Relaxed crystal structures

Ti2V(PO4)3 (R-3c), relaxed in r2SCAN+U:
{"group": "R-3c", "cell": {"a": 8.616, "c": 20.692}, "sites": [["Ti", "12c", 0, 0, 0.1436], ["V", "6b", 0, 0, 0], ["P", "18e", 0.2939, 0, 0.25], ["O", "36f", 0.0062, 0.1964, 0.3105], ["O", "36f", 0.0185, 0.1847, 0.9235]]}

Ti2V(PO4)3 (R3c), relaxed in r2SCAN+U:
{"group": "R3c", "cell": {"a": 8.63, "c": 20.624}, "sites": [["V", "6a", 0, 0, -0.0008], ["Ti", "6a", 0, 0, 0.1451], ["Ti", "6a", 0, 0, 0.3582], ["P", "18b", 0.0044, 0.2962, 0.2515], ["O", "18b", 0.0146, 0.2046, 0.3121], ["O", "18b", 0.0163, 0.1878, 0.9242], ["O", "18b", 0.1432, 0.4772, 0.8574], ["O", "18b", 0.1715, 0.4845, 0.2432]]}

NiTi2(PO4)3 (R-3c), relaxed in r2SCAN+U:
{"group": "R-3c", "cell": {"a": 8.594, "c": 20.403}, "sites": [["Ni", "6b", 0, 0, 0], ["Ti", "12c", 0, 0, 0.1436], ["P", "18e", 0.2965, 0, 0.25], ["O", "36f", 0.0092, 0.1993, 0.311], ["O", "36f", 0.0158, 0.1819, 0.9254]]}

Li2CoTi3(PO4)6 (R3), relaxed in r2SCAN+U:
{"group": "R3", "cell": {"a": 8.557, "c": 20.802}, "sites": [["Li", "3a", 0, 0, -0.003], ["Li", "3a", 0, 0, 0.4897], ["Co", "3a", 0, 0, 0.1326], ["Ti", "3a", 0, 0, 0.347], ["Ti", "3a", 0, 0, 0.6322], ["Ti", "3a", 0, 0, 0.85], ["P", "9b", 0.0004, 0.2912, 0.2389], ["P", "9b", 0, 0.7082, 0.7408], ["O", "9b", -0.0028, 0.8112, 0.6809], ["O", "9b", 0.0205, 0.8348, 0.4105], ["O", "9b", 0.0055, 0.1984, 0.1778], ["O", "9b", 0.0232, 0.1878, 0.9106], ["O", "9b", 0.1462, 0.6699, 0.4675], ["O", "9b", 0.1464, 0.4795, 0.9658], ["O", "9b", 0.1665, 0.4821, 0.2377], ["O", "9b", 0.1676, 0.6888, 0.7354]]}

Ti2V(PO4)3 (Cmcm), relaxed in r2SCAN+U:
{"group": "Cmcm", "cell": {"a": 5.285, "b": 7.889, "c": 19.172}, "sites": [["V", "4a", 0, 0, 0], ["Ti", "8f", 0, 0.0017, 0.1657], ["P", "4c", 0, 0.6513, 0.25], ["P", "8f", 0, 0.3506, 0.0813], ["O", "8g", 0.2421, 0.5389, 0.25], ["O", "16h", 0.2417, 0.4642, 0.0812], ["O", "8f", 0, 0.2419, 0.016], ["O", "8f", 0, 0.2454, 0.1478], ["O", "8f", 0, 0.7585, 0.1842]]}
